Relaxed structures from a DFT study of the asymmetric 61.9° grain boundary (1 -5 5)/(-7 -1 1) (Σ17) in CsCl-type RhAl

They can include metastable forms and reference structures, such as a clean host or a free molecule. Learned potentials proposed many of the starting structures, and made any amorphous part.

A form of the boundary (156 Al and 156 Rh atoms), relaxed in r2SCAN:
312
Lattice="8.4246 0 0.0033 2.1061 15.0409 -0.0052 4.1834 -5.5641 33.5156" pbc="T T T"
Al 6.321 0.007 0.012
Rh 4.21 1.478 0.167
Rh 8.427 1.475 0.172
Al 2.104 2.961 0.355
Al 6.32 2.959 0.367
Rh 4.218 4.439 0.564
Rh 8.418 4.437 0.557
Al 2.106 5.913 0.804
Al 6.319 5.909 0.816
Rh 4.208 7.383 1.044
Rh 8.429 7.378 1.045
Al 6.318 8.833 1.282
Al 2.107 8.852 1.291
Rh 4.219 10.308 1.521
Rh 8.418 10.307 1.517
Al 2.107 11.781 1.737
Al 6.317 11.778 1.724
Rh 4.206 13.261 1.905
Rh 8.43 13.26 1.91
Al 4.216 -0.301 2.091
Al 8.421 -0.309 2.107
Rh 2.106 1.167 2.235
Rh 6.318 1.179 2.252
Al 4.218 2.655 2.423
Al 8.419 2.651 2.425
Rh 2.105 4.147 2.595
Rh 6.319 4.14 2.627
Al 4.217 5.636 2.891
Al 8.419 5.633 2.891
Rh 2.106 7.104 3.133
Rh 6.318 7.087 3.129
Al 4.209 8.558 3.439
Al 8.428 8.555 3.437
Rh 2.106 10.011 3.613
Rh 6.319 9.99 3.605
Al 4.203 11.463 3.838
Al 8.434 11.459 3.836
Rh 6.318 12.972 3.963
Rh 10.53 12.961 4.011
Al 2.101 -0.592 4.204
Al 6.322 -0.596 4.21
Rh 4.228 0.896 4.318
Rh 8.407 0.899 4.326
Al 2.105 2.339 4.442
Al 6.319 2.413 4.583
Rh 4.229 3.836 4.623
Rh 8.408 3.835 4.626
Al 2.106 5.348 4.91
Al 6.319 5.248 4.986
Rh 4.228 6.773 5.219
Rh 8.408 6.771 5.219
Al 2.107 8.204 5.614
Al 6.317 8.213 5.619
Rh 4.23 9.692 5.77
Rh 8.408 9.683 5.768
Al 6.319 11.136 5.804
Al 10.531 11.175 6.011
Rh 8.449 12.649 6.071
Rh 4.186 12.665 6.072
Al 8.426 -0.857 6.335
Al 4.206 -0.831 6.265
Rh 2.101 0.66 6.366
Rh 6.318 0.653 6.394
Rh 2.109 3.539 6.508
Al 4.278 2.19 6.588
Al 8.356 2.197 6.607
Al 4.277 4.859 6.923
Al 8.361 4.86 6.923
Rh 2.107 6.278 7.243
Rh 6.318 6.311 7.225
Rh 10.532 9.391 7.832
Al 4.155 7.674 7.948
Al 8.48 7.674 7.948
Rh 6.316 12.188 7.941
Al 6.228 -1.085 8.167
Al 2.179 -1.046 8.156
Al 3.868 11.2 8.295
Al 8.76 11.178 8.279
Rh 4.194 0.721 8.503
Rh 8.438 0.671 8.485
Rh 6.328 3.092 8.615
Al 6.311 9.667 8.576
Rh 2.088 3.089 8.97
Rh 4.203 5.307 9.259
Rh 8.421 5.307 9.259
Al 8.426 -1.435 9.644
Rh 6.313 7.345 9.684
Al 4.196 -1.345 9.807
Rh 10.525 7.292 9.766
Al 6.323 0.924 9.87
Al 2.093 0.874 9.96
Rh 4.179 9.328 9.978
Rh 8.444 9.329 9.977
Al 4.245 2.867 10.131
Al 8.378 2.86 10.147
Rh 10.526 11.336 10.384
Al 6.312 4.884 10.51
Al 10.524 4.922 10.622
Rh 6.309 11.36 10.578
Rh 6.33 -1.577 10.935
Rh 2.081 -1.582 10.962
Al 4.214 6.998 11.086
Al 8.412 6.998 11.085
Rh 4.216 0.5 11.413
Rh 8.407 0.475 11.38
Al 6.312 9.032 11.481
Al 10.523 9.035 11.475
Rh 6.31 2.566 11.755
Rh 10.525 2.557 11.821
Al 4.191 11.066 11.867
Al 8.43 11.072 11.86
Rh 4.218 4.607 12.155
Rh 8.405 4.606 12.154
Al 8.414 -1.951 12.371
Al 4.208 -1.925 12.434
Rh 6.312 6.669 12.579
Rh 10.524 6.664 12.611
Al 2.091 0.178 12.803
Al 6.319 0.175 12.79
Rh 4.205 8.732 12.991
Rh 8.417 8.732 12.989
Al 4.204 2.271 13.211
Al 8.418 2.257 13.194
Rh 6.312 10.768 13.438
Rh 10.522 10.77 13.409
Al 6.313 4.322 13.594
Al 10.522 4.322 13.605
Rh 6.317 -2.203 13.848
Rh 2.093 -2.203 13.854
Al 4.207 6.362 14.014
Al 8.416 6.361 14.015
Rh 4.207 -0.124 14.274
Rh 8.415 -0.129 14.262
Al 6.312 8.416 14.437
Al 10.523 8.419 14.439
Rh 6.312 1.943 14.677
Rh 10.523 1.94 14.697
Al 4.205 10.484 14.863
Al 8.417 10.483 14.863
Rh 4.208 4.006 15.092
Rh 8.414 4.003 15.089
Al 4.205 -2.496 15.299
Al 8.417 -2.496 15.293
Rh 6.312 6.063 15.502
Rh 10.523 6.06 15.508
Al 6.313 -0.425 15.714
Al 10.521 -0.426 15.717
Rh 4.205 8.124 15.912
Rh 8.416 8.122 15.915
Al 4.206 1.643 16.139
Al 8.416 1.639 16.134
Rh 6.311 10.185 16.34
Rh 10.522 10.186 16.335
Al 6.312 3.702 16.549
Al 10.521 3.701 16.55
Rh 4.204 12.252 16.751
Rh 8.417 12.252 16.751
Al 4.206 5.763 16.962
Al 8.415 5.761 16.963
Rh 4.205 -0.722 17.177
Rh 8.416 -0.722 17.171
Al 6.311 7.824 17.378
Al 10.522 7.821 17.373
Rh 6.311 1.341 17.596
Rh 10.522 1.339 17.6
Al 4.206 9.89 17.795
Al 8.414 9.888 17.798
Rh 4.204 3.404 18.003
Rh 8.416 3.401 18.01
Al 6.311 11.959 18.219
Al 10.523 11.959 18.213
Rh 6.313 5.461 18.422
Rh 10.519 5.458 18.42
Al 6.311 -1.02 18.649
Al 10.522 -1.021 18.649
Rh 4.204 7.523 18.815
Rh 8.416 7.52 18.835
Al 4.205 1.044 19.072
Al 8.416 1.048 19.075
Rh 6.312 9.592 19.25
Rh 10.52 9.587 19.238
Al 6.312 3.102 19.497
Al 10.52 3.101 19.497
Rh 8.411 11.666 19.664
Rh 12.635 11.666 19.657
Al 4.205 5.142 19.907
Al 8.415 5.142 19.917
Rh 4.205 -1.307 20.103
Rh 8.415 -1.305 20.073
Al 6.309 7.206 20.317
Al 10.523 7.192 20.301
Rh 6.31 0.731 20.522
Rh 10.522 0.732 20.521
Al 8.408 9.289 20.722
Al 12.636 9.286 20.709
Rh 4.204 2.8 20.901
Rh 8.415 2.794 20.932
Al 6.314 11.415 21.141
Al 10.519 11.388 21.078
Rh 6.323 4.858 21.358
Rh 10.509 4.856 21.357
Al 10.536 -1.602 21.644
Al 6.297 -1.609 21.652
Rh 4.202 6.907 21.69
Rh 8.418 6.897 21.757
Al 4.204 0.429 22.036
Al 8.416 0.431 22.031
Rh 6.32 8.988 22.131
Rh 10.511 8.963 22.098
Al 6.316 2.466 22.426
Al 10.514 2.466 22.426
Rh 12.647 11.046 22.55
Rh 8.398 11.04 22.577
Rh 8.419 -1.897 22.934
Al 4.203 4.542 22.89
Al 8.415 4.579 23.002
Rh 4.202 -1.872 23.128
Al 6.349 6.603 23.365
Al 10.483 6.596 23.381
Rh 6.284 0.134 23.535
Rh 10.548 0.135 23.534
Al 8.405 8.54 23.641
Al 12.634 8.59 23.552
Rh 4.202 2.171 23.746
Al 10.531 10.809 23.705
Rh 8.415 2.119 23.827
Al 6.302 10.899 23.868
Rh 6.306 4.156 24.253
Rh 10.525 4.156 24.253
Rh 12.639 6.375 24.541
Al 8.417 -0.204 24.935
Rh 8.399 6.372 24.897
Rh 10.533 8.742 25.008
Rh 6.289 8.793 25.026
Al 5.968 -1.715 25.233
Al 10.859 -1.736 25.216
Al 8.499 10.548 25.345
Al 12.548 10.509 25.355
Rh 8.411 -2.724 25.57
Al 6.247 1.789 25.564
Al 10.572 1.789 25.564
Rh 4.195 0.072 25.679
Rh 8.409 3.153 26.287
Rh 12.62 3.185 26.269
Al 6.366 4.604 26.588
Al 10.451 4.605 26.589
Al 6.372 7.267 26.904
Al 10.449 7.273 26.924
Rh 12.619 5.924 27.004
Rh 8.409 8.811 27.118
Rh 12.626 8.803 27.146
Al 6.302 10.32 27.177
Al 10.522 10.294 27.246
Rh 6.278 -3.186 27.44
Rh 10.542 -3.202 27.44
Al 4.196 -1.712 27.5
Al 8.409 -1.673 27.707
Rh 6.319 -0.219 27.743
Rh 10.498 -0.228 27.742
Al 8.41 1.25 27.893
Al 12.62 1.26 27.898
Rh 6.32 2.693 28.292
Rh 10.499 2.691 28.292
Al 8.409 4.215 28.526
Al 12.622 4.115 28.602
Rh 6.32 5.628 28.885
Rh 10.498 5.628 28.888
Al 8.409 7.05 28.928
Al 12.622 7.125 29.07
Rh 6.32 8.565 29.186
Rh 10.5 8.568 29.194
Al 8.405 10.059 29.302
Al 12.627 10.055 29.307
Rh 4.198 -3.497 29.501
Rh 8.409 -3.508 29.549
Al 6.294 -1.996 29.675
Al 10.525 -1.999 29.674
Rh 8.409 -0.526 29.907
Rh 12.622 -0.548 29.899
Al 6.299 0.909 30.074
Al 10.519 0.906 30.072
Rh 8.409 2.376 30.383
Rh 12.621 2.36 30.379
Al 6.308 3.83 30.62
Al 10.51 3.827 30.621
Rh 8.408 5.324 30.885
Rh 12.623 5.316 30.917
Al 6.309 6.812 31.086
Al 10.51 6.809 31.088
Rh 8.41 8.285 31.26
Rh 12.621 8.297 31.276
Al 6.307 9.772 31.405
Al 10.511 9.764 31.42
Rh 6.297 -3.797 31.602
Rh 10.521 -3.797 31.607
Al 8.41 -2.314 31.788
Al 12.62 -2.317 31.774
Rh 6.31 -0.843 31.994
Rh 10.508 -0.845 31.991
Al 8.409 0.63 32.229
Al 12.621 0.611 32.221
Rh 6.299 2.085 32.466
Rh 10.519 2.08 32.468
Al 12.622 3.55 32.708
Al 8.409 3.555 32.696
Rh 10.509 5.024 32.948
Rh 6.309 5.027 32.955
Al 8.407 6.504 33.145
Al 12.623 6.503 33.157
Rh 6.3 7.988 33.34
Rh 10.518 7.985 33.344
Al 8.406 9.456 33.499

A form of the boundary (150 Al and 150 Rh atoms), relaxed in r2SCAN:
300
Lattice="8.4246 0 0.0012 2.1061 15.0409 -0.0076 -2.1144 4.1633 32.265" pbc="T T T"
Al 1.053 7.52 0
Al 5.265 7.52 0
Rh 3.159 8.997 0.187
Rh 7.372 8.997 0.185
Al 5.267 10.459 0.402
Al 9.476 10.46 0.406
Rh 3.159 11.934 0.616
Rh 7.372 11.934 0.613
Al 5.266 13.403 0.818
Al 9.477 13.402 0.823
Rh 3.159 14.885 1.036
Rh 7.372 14.885 1.035
Al 3.159 1.335 1.26
Al 7.372 1.329 1.256
Rh 1.052 2.815 1.461
Rh 5.267 2.815 1.462
Al 3.159 4.297 1.708
Al 7.372 4.295 1.696
Rh 1.06 5.76 1.9
Rh 5.259 5.761 1.9
Al 3.159 7.22 2.08
Al 7.372 7.226 2.069
Rh 5.269 8.697 2.249
Rh 1.05 8.697 2.254
Al 3.158 10.168 2.496
Al 7.373 10.165 2.496
Rh 5.265 11.639 2.698
Rh 9.478 11.639 2.706
Al 3.158 13.095 2.932
Al 7.373 13.095 2.931
Rh 5.266 14.57 3.095
Rh 9.478 14.571 3.107
Al 1.054 1.015 3.315
Al 5.265 1.014 3.316
Rh 3.16 2.531 3.512
Rh 7.372 2.524 3.511
Al 1.059 4.045 3.806
Al 5.26 4.046 3.808
Rh 3.16 5.508 4.026
Rh 7.371 5.508 3.976
Al 1.059 6.98 4.302
Al 5.26 6.98 4.301
Rh 3.165 8.39 4.296
Rh 7.367 8.374 4.309
Al 1.054 9.803 4.607
Al 5.264 9.813 4.596
Rh 3.163 11.311 4.78
Rh 7.368 11.308 4.776
Al 5.266 12.775 5.067
Al 9.477 12.776 5.089
Rh 3.162 14.258 5.193
Rh 7.369 14.257 5.193
Al 5.266 15.72 5.329
Al 9.478 15.721 5.354
Rh 1.066 2.215 5.502
Rh 5.254 2.216 5.502
Al 7.372 3.741 5.791
Al 3.16 3.794 5.911
Rh 1.075 5.245 6.145
Rh 5.244 5.253 6.152
Al 7.377 6.702 6.415
Al 3.157 6.701 6.498
Al 3.159 9.398 6.533
Al 7.369 9.41 6.527
Rh 1.055 10.917 6.802
Rh 5.266 10.982 6.822
Al 3.087 12.466 7.257
Al 7.444 12.456 7.264
Rh 5.265 13.991 7.262
Rh 9.477 14.033 7.289
Rh 3.161 1.887 7.435
Rh 7.372 1.862 7.437
Al 3.168 15.509 7.533
Al 7.364 15.508 7.536
Al 0.926 3.247 7.789
Al 5.395 3.247 7.79
Rh 1.119 8.04 7.917
Rh 5.21 8.094 7.939
Rh 7.372 4.812 8.073
Rh 7.308 10.222 8.752
Rh 3.226 10.262 8.753
Al 1.116 5.742 9.022
Al 5.202 5.753 9.005
Al 5.263 12.18 8.998
Al 3.161 3.618 9.1
Rh 1.048 12.097 9.239
Al 7.377 7.66 9.394
Al 3.155 7.746 9.457
Rh 3.253 13.996 9.462
Rh 7.268 13.989 9.462
Al 1.051 9.711 9.928
Rh 9.475 16.236 9.931
Al 5.268 9.647 10.015
Rh 5.264 16.215 9.969
Rh 1.026 3.363 10.288
Rh 5.295 3.365 10.289
Al 3.077 11.825 10.643
Al 7.448 11.811 10.638
Rh 3.159 5.431 10.668
Rh 7.372 5.388 10.743
Al 1.05 13.95 10.847
Rh 1.053 7.42 11.035
Al 5.262 13.958 10.988
Rh 5.265 7.387 11.052
Al 3.141 15.952 11.229
Al 7.386 15.952 11.229
Rh 7.368 9.438 11.543
Rh 3.162 9.456 11.547
Al 3.159 2.962 11.721
Al 7.372 2.962 11.692
Rh 5.265 11.527 11.945
Al 5.273 5.046 12.12
Al 1.046 5.058 12.112
Rh 1.051 11.504 12.073
Rh 3.155 13.595 12.424
Rh 7.372 13.592 12.421
Al 3.156 7.118 12.538
Al 7.375 7.094 12.522
Rh 9.475 15.639 12.831
Rh 5.265 15.658 12.853
Al 1.05 9.144 12.961
Al 5.267 9.149 12.957
Rh 1.047 2.675 13.206
Rh 5.269 2.674 13.207
Al 3.17 11.218 13.445
Al 7.358 11.21 13.439
Rh 3.157 4.746 13.608
Rh 7.373 4.739 13.633
Al 5.264 13.288 13.847
Al 1.05 13.294 13.858
Rh 1.054 6.803 14.022
Rh 5.263 6.802 14.02
Al 3.154 15.366 14.259
Al 7.373 15.363 14.259
Rh 7.368 8.854 14.449
Rh 3.16 8.861 14.453
Al 3.157 2.386 14.662
Al 7.371 2.375 14.654
Rh 1.052 10.917 14.918
Rh 5.264 10.918 14.899
Al 1.051 4.432 15.061
Al 5.265 4.433 15.06
Rh 3.162 12.99 15.324
Rh 7.365 12.987 15.323
Al 3.159 6.498 15.482
Al 7.37 6.496 15.482
Rh 1.051 15.053 15.736
Rh 5.264 15.051 15.741
Al 1.05 8.563 15.911
Al 5.265 8.559 15.908
Rh 3.159 17.114 16.126
Rh 7.368 17.114 16.133
Al 3.156 10.628 16.359
Al 7.371 10.624 16.356
Rh 3.157 4.136 16.526
Rh 7.37 4.135 16.531
Al 1.051 12.691 16.785
Al 5.262 12.689 16.786
Rh 1.056 6.2 16.944
Rh 5.259 6.197 16.943
Al 3.156 14.754 17.208
Al 7.37 14.755 17.207
Rh 7.37 8.27 17.35
Rh 3.157 8.269 17.368
Al 1.05 16.812 17.613
Al 5.264 16.801 17.606
Rh 1.053 10.333 17.819
Rh 5.261 10.326 17.815
Al 1.048 3.824 18.009
Al 5.267 3.821 18.008
Rh 3.158 12.385 18.247
Rh 7.367 12.384 18.245
Al 3.157 5.9 18.42
Al 7.371 5.894 18.41
Rh 1.049 14.448 18.634
Rh 5.264 14.441 18.659
Al 1.064 7.977 18.828
Al 5.251 7.969 18.823
Rh 3.152 16.514 19.06
Rh 7.374 16.512 19.061
Al 3.154 10.038 19.311
Al 7.371 10.044 19.306
Rh -1.054 3.548 19.437
Rh 3.157 3.529 19.414
Al 1.047 12.093 19.745
Al 5.265 12.069 19.73
Rh 1.049 5.595 19.846
Rh 5.266 5.592 19.843
Al 3.148 14.141 20.148
Rh 7.37 7.683 20.195
Al 7.375 14.129 20.155
Rh 3.156 7.66 20.323
Al 5.262 16.225 20.547
Al 1.049 16.225 20.576
Rh 1.053 9.749 20.725
Rh 5.259 9.731 20.72
Al 1.035 3.235 21.039
Al 5.28 3.235 21.038
Rh 3.156 11.8 21.216
Rh 7.368 11.767 21.232
Al 3.159 5.229 21.28
Al -1.053 5.237 21.42
Rh 1.049 13.799 21.524
Al 0.973 7.376 21.63
Al 5.344 7.362 21.624
Rh 5.262 13.756 21.6
Rh 3.126 15.822 21.979
Rh 7.395 15.824 21.979
Rh -1.054 2.951 22.336
Rh 3.157 2.972 22.299
Al 3.153 9.54 22.253
Al 7.371 9.477 22.34
Rh 1.153 5.198 22.806
Rh 5.168 5.191 22.806
Al 5.266 11.441 22.811
Al 1.044 11.527 22.873
Rh 7.373 7.091 23.028
Al 7.306 13.445 23.246
Al 5.26 15.569 23.167
Al 3.159 7.007 23.27
Al 3.219 13.434 23.263
Rh 5.195 8.925 23.515
Rh 1.113 8.966 23.516
Rh 1.049 14.375 24.195
Rh 3.211 11.093 24.328
Rh 7.302 11.147 24.351
Al 3.026 15.94 24.478
Al 7.495 15.94 24.479
Al 1.057 3.679 24.732
Al 5.253 3.678 24.734
Rh 1.049 17.326 24.831
Rh 5.26 17.3 24.833
Rh -1.056 5.154 24.979
Rh 3.156 5.196 25.006
Al 0.977 6.732 25.003
Al 5.334 6.721 25.01
Rh 3.155 8.205 25.446
Rh 7.366 8.27 25.466
Al 1.052 9.777 25.74
Al 5.262 9.789 25.735
Al 5.264 12.486 25.77
Al 1.044 12.485 25.853
Rh 3.177 13.934 26.116
Rh 7.346 13.942 26.123
Al 5.261 15.393 26.357
Al 1.049 15.446 26.477
Rh 3.167 16.971 26.766
Rh 7.355 16.972 26.766
Al 1.05 18.507 26.906
Al 5.262 18.508 26.931
Rh 1.052 4.93 27.074
Rh 5.259 4.929 27.075
Al -1.056 6.411 27.179
Al 3.155 6.412 27.2
Rh 1.053 7.879 27.492
Rh 5.258 7.876 27.488
Al 3.157 9.374 27.672
Al 7.367 9.384 27.66
Rh 1.054 10.813 27.958
Rh 5.256 10.797 27.971
Al 3.161 12.207 27.966
Al 7.362 12.207 27.966
Rh 5.261 13.679 28.241
Rh 1.05 13.679 28.291
Al 3.161 15.141 28.46
Al 7.362 15.142 28.461
Rh 1.049 16.663 28.757
Rh 5.261 16.657 28.755
Al 3.156 18.173 28.952
Al 7.367 18.172 28.952
Rh -1.057 4.616 29.161
Rh 3.156 4.617 29.172
Al 1.048 6.092 29.337
Al 5.263 6.092 29.335
Rh -1.057 7.548 29.562
Rh 3.156 7.548 29.569
Al 1.048 9.022 29.771
Al 5.263 9.019 29.772
Rh 3.152 10.49 30.018
Rh 7.371 10.49 30.013
Al 1.049 11.961 30.198
Al 5.262 11.967 30.188
Rh 3.162 13.427 30.368
Rh 7.361 13.427 30.368
Al 1.05 14.892 30.571
Al 5.262 14.89 30.56
Rh 3.154 16.372 30.806
Rh 7.369 16.372 30.807
Al 1.049 17.858 31.012
Al 5.262 17.852 31.007
Rh 1.049 4.302 31.232
Rh 5.263 4.302 31.231
Al -1.056 5.785 31.444
Al 3.156 5.785 31.449
Rh 1.049 7.253 31.655
Rh 5.262 7.253 31.652
Al -1.055 8.727 31.862
Al 3.154 8.728 31.865
Rh 1.049 10.19 32.082
Rh 5.262 10.19 32.08

A form of the boundary (154 Al and 154 Rh atoms), relaxed in r2SCAN:
308
Lattice="8.4246 0 0.0017 2.1061 15.0409 -0.0023 -0.0027 -4.8265 33.0915" pbc="T T T"
Rh 6.319 -0.001 0.006
Al 4.212 1.467 0.214
Al 8.425 1.467 0.214
Rh 2.107 2.939 0.415
Rh 6.319 2.939 0.414
Al 4.212 4.409 0.628
Al 8.425 4.41 0.628
Rh 2.106 5.888 0.824
Rh 6.319 5.888 0.823
Al 4.212 7.375 1.036
Al 8.425 7.375 1.037
Rh 2.105 8.86 1.229
Rh 6.319 8.862 1.228
Al 4.212 10.338 1.47
Al 8.425 10.339 1.471
Rh 2.104 11.808 1.674
Rh 6.32 11.809 1.674
Al 4.212 13.265 1.892
Al 8.424 13.268 1.895
Rh 0.008 -0.306 2.099
Rh 4.204 -0.306 2.098
Al 2.107 1.164 2.313
Al 6.319 1.166 2.312
Rh 4.214 2.643 2.5
Rh 8.424 2.644 2.5
Al 2.106 4.123 2.712
Al 6.319 4.12 2.713
Rh 4.213 5.6 2.896
Rh 8.424 5.601 2.897
Al 2.106 7.076 3.081
Al 6.319 7.083 3.075
Rh 4.212 8.563 3.281
Rh 8.424 8.565 3.284
Al 2.106 10.054 3.542
Al 6.318 10.054 3.542
Rh 4.212 11.505 3.769
Rh 8.424 11.51 3.779
Al 2.102 12.964 4.037
Al 6.322 12.964 4.038
Rh 4.213 14.409 4.195
Rh 8.425 14.428 4.175
Al 4.213 0.841 4.407
Al 8.425 0.841 4.407
Rh 2.107 2.358 4.559
Rh 6.319 2.354 4.572
Al 4.209 3.851 4.814
Al 8.429 3.852 4.814
Rh 2.106 5.339 4.961
Rh 6.319 5.349 4.951
Al 4.21 6.836 5.235
Al 8.427 6.837 5.24
Rh 2.106 8.253 5.307
Rh 6.318 8.252 5.307
Al 4.212 9.666 5.648
Al 8.424 9.672 5.655
Rh 2.109 11.174 5.854
Rh 6.314 11.173 5.853
Al 4.212 12.618 6.246
Al 8.425 12.619 6.228
Rh 2.124 14.091 6.337
Rh 6.302 14.09 6.339
Al 2.107 0.498 6.42
Al 6.319 0.499 6.455
Rh 4.196 2.043 6.598
Rh 8.443 2.044 6.598
Al 6.319 3.66 6.829
Al 2.106 3.6 6.883
Rh 4.205 5.083 7.024
Rh 8.432 5.084 7.026
Al 2.111 6.636 7.227
Al 6.314 6.634 7.228
Al 2.097 9.278 7.559
Al 6.321 9.28 7.556
Rh 4.211 10.737 7.863
Rh 8.424 10.726 7.884
Rh 6.32 -1.169 8.429
Rh 2.108 1.614 8.544
Rh 6.32 1.87 8.496
Al 2.066 12.156 8.561
Al 6.36 12.157 8.559
Al 4.364 0.422 8.753
Al 8.276 0.421 8.75
Al 4.196 3.28 8.808
Al 8.445 3.279 8.809
Rh 2.113 5.145 9.102
Rh 6.316 5.13 9.092
Rh 4.208 7.566 9.19
Rh 8.442 7.604 9.184
Al 2.108 -0.945 9.3
Rh 2.126 9.795 9.86
Rh 6.307 9.795 9.857
Rh 4.214 11.804 10.325
Al 2.108 3.123 10.438
Rh 8.427 11.784 10.387
Al 6.32 3.147 10.478
Al 4.217 5.392 10.477
Al 8.425 5.404 10.462
Rh 4.251 -1.236 10.619
Rh 8.39 -1.234 10.619
Al 6.324 7.342 10.632
Al 2.109 7.346 10.653
Al 4.217 9.345 11.127
Al 8.427 9.372 11.118
Rh 2.108 0.813 11.215
Rh 6.32 0.815 11.159
Rh 4.205 2.95 11.657
Rh 8.436 2.952 11.656
Al 2.108 11.485 11.713
Al 6.321 11.483 11.713
Rh 2.107 5.019 12.011
Rh 6.322 5.028 12.016
Al 2.108 -1.523 12.121
Al 6.321 -1.512 12.123
Rh 4.215 7.067 12.342
Rh 8.427 7.074 12.333
Al 4.226 0.528 12.51
Al 8.415 0.529 12.509
Rh 2.111 9.1 12.732
Rh 6.319 9.098 12.73
Al 2.108 2.578 13.089
Al 6.321 2.554 13.07
Rh 4.215 11.161 13.199
Rh 8.427 11.156 13.219
Al 4.214 4.702 13.426
Al 8.427 4.705 13.424
Rh 4.212 -1.813 13.623
Rh 8.429 -1.813 13.623
Al 2.108 6.779 13.795
Al 6.321 6.782 13.8
Rh 2.108 0.224 14.075
Rh 6.32 0.22 14.072
Al 4.215 8.819 14.186
Al 8.427 8.819 14.184
Rh 4.217 2.294 14.518
Rh 8.424 2.294 14.518
Al 2.107 10.858 14.625
Al 6.322 10.856 14.624
Rh 2.108 4.384 14.893
Rh 6.321 4.381 14.888
Al 2.108 -2.128 15.072
Al 6.321 -2.13 15.071
Rh 4.214 6.449 15.292
Rh 8.427 6.45 15.289
Al 4.213 -0.062 15.511
Al 8.428 -0.062 15.512
Rh 2.109 8.511 15.672
Rh 6.32 8.511 15.673
Al 6.321 1.996 15.95
Al 2.108 1.995 15.951
Rh 4.215 10.567 16.112
Rh 8.427 10.566 16.115
Al 4.215 4.069 16.347
Al 8.426 4.067 16.344
Rh 2.108 12.625 16.543
Rh 6.32 12.625 16.543
Al 2.109 6.142 16.746
Al 6.32 6.139 16.744
Rh 2.108 -0.357 16.975
Rh 6.32 -0.359 16.979
Al 4.214 8.213 17.141
Al 8.427 8.214 17.14
Rh 4.215 1.697 17.418
Rh 8.426 1.698 17.419
Al 2.107 10.27 17.579
Al 6.322 10.27 17.579
Rh 2.107 3.758 17.802
Rh 6.321 3.76 17.799
Al 4.214 12.339 18.02
Al 8.427 12.336 18.018
Rh 4.214 5.827 18.203
Rh 8.427 5.824 18.197
Al 4.213 -0.648 18.467
Al 8.427 -0.649 18.465
Rh 2.111 7.914 18.573
Rh 6.318 7.914 18.572
Al 2.108 1.389 18.906
Al 6.32 1.39 18.905
Rh 4.215 9.988 19.019
Rh 8.427 9.984 19.016
Al 4.213 3.427 19.29
Al 8.427 3.429 19.296
Rh 2.106 12.021 19.468
Rh 6.323 12.022 19.468
Al 2.108 5.503 19.667
Al 6.32 5.506 19.665
Rh 6.32 -0.952 19.891
Rh 2.108 -0.948 19.871
Al 8.427 7.631 20.002
Al 4.214 7.654 20.021
Rh 4.216 1.11 20.361
Rh 8.424 1.108 20.359
Al 2.12 9.679 20.581
Al 6.309 9.68 20.581
Rh 6.319 3.142 20.749
Rh 2.108 3.134 20.758
Al 4.214 11.721 20.967
Al 8.427 11.731 20.97
Rh 4.212 5.181 21.074
Rh 8.428 5.19 21.08
Al 4.214 -1.275 21.377
Al 8.427 -1.277 21.378
Rh 2.099 7.257 21.435
Rh 6.33 7.259 21.433
Rh 4.215 9.393 21.931
Rh 8.426 9.395 21.876
Al 2.107 0.837 21.972
Al 6.318 0.863 21.964
Al 8.426 2.863 22.437
Al 4.211 2.866 22.459
Rh 2.145 11.442 22.472
Rh 6.284 11.444 22.472
Al 2.11 4.805 22.629
Al 6.318 4.816 22.614
Al 4.214 7.061 22.613
Rh 2.108 -1.576 22.704
Al 8.427 7.085 22.653
Rh 6.321 -1.596 22.766
Rh 4.228 0.414 23.234
Rh 8.409 0.413 23.231
Al 8.427 11.153 23.791
Rh 2.093 2.604 23.907
Rh 6.327 2.642 23.9
Rh 4.218 5.078 23.998
Rh 8.422 5.063 23.989
Al 2.09 6.93 24.282
Al 6.339 6.929 24.283
Al 2.259 9.788 24.34
Al 6.171 9.787 24.337
Al 4.175 -1.948 24.532
Al 8.469 -1.948 24.53
Rh 8.427 8.594 24.546
Rh 4.215 8.338 24.594
Rh 4.215 11.377 24.661
Rh 2.11 -0.517 25.207
Rh 6.324 -0.528 25.227
Al 4.213 0.928 25.535
Al 8.438 0.93 25.532
Al 4.221 3.574 25.863
Al 8.424 3.573 25.864
Rh 2.103 5.124 26.064
Rh 6.33 5.125 26.067
Al 8.429 6.608 26.208
Al 4.215 6.548 26.262
Rh 2.092 8.164 26.493
Rh 6.338 8.166 26.493
Al 4.216 9.709 26.636
Al 8.428 9.711 26.671
Rh 4.233 -3.882 26.752
Rh 8.411 -3.883 26.754
Al 6.323 -2.41 26.845
Al 2.11 -2.411 26.863
Rh 4.221 -0.965 27.237
Rh 8.426 -0.965 27.237
Al 2.111 0.536 27.436
Al 6.323 0.542 27.443
Rh 4.217 1.956 27.783
Rh 8.428 1.955 27.784
Al 2.108 3.371 27.851
Al 6.325 3.373 27.855
Rh 4.216 4.86 28.139
Rh 8.429 4.869 28.13
Al 2.106 6.356 28.276
Al 6.326 6.357 28.277
Rh 8.428 7.85 28.532
Rh 4.216 7.854 28.519
Al 2.11 9.367 28.684
Al 6.322 9.367 28.684
Rh 6.322 -4.201 28.896
Rh 4.216 10.821 28.914
Al 4.213 -2.755 29.053
Al 8.432 -2.755 29.053
Rh 2.111 -1.302 29.312
Rh 6.323 -1.296 29.321
Al 4.217 0.155 29.548
Al 8.429 0.155 29.549
Rh 2.11 1.643 29.807
Rh 6.323 1.646 29.809
Al 4.216 3.126 30.015
Al 8.429 3.132 30.01
Rh 2.111 4.607 30.194
Rh 6.322 4.608 30.195
Al 4.216 6.088 30.378
Al 8.428 6.085 30.378
Rh 2.111 7.565 30.591
Rh 6.321 7.565 30.591
Al 4.216 9.042 30.779
Al 8.428 9.044 30.778
Rh 6.33 10.514 30.992
Rh 10.526 10.514 30.992
Al 2.11 -3.06 31.196
Al 6.322 -3.057 31.198
Rh 4.215 -1.6 31.416
Rh 8.43 -1.6 31.416
Al 2.11 -0.13 31.62
Al 6.323 -0.13 31.621
Rh 4.216 1.346 31.863
Rh 8.43 1.348 31.862
Al 2.11 2.833 32.054
Al 6.323 2.834 32.055
Rh 4.216 4.32 32.267
Rh 8.429 4.32 32.267
Al 2.11 5.798 32.463
Al 6.322 5.799 32.463
Rh 4.216 7.269 32.677
Rh 8.428 7.269 32.676
Al 2.11 8.741 32.877
Al 6.322 8.742 32.877
Rh 4.216 10.21 33.085
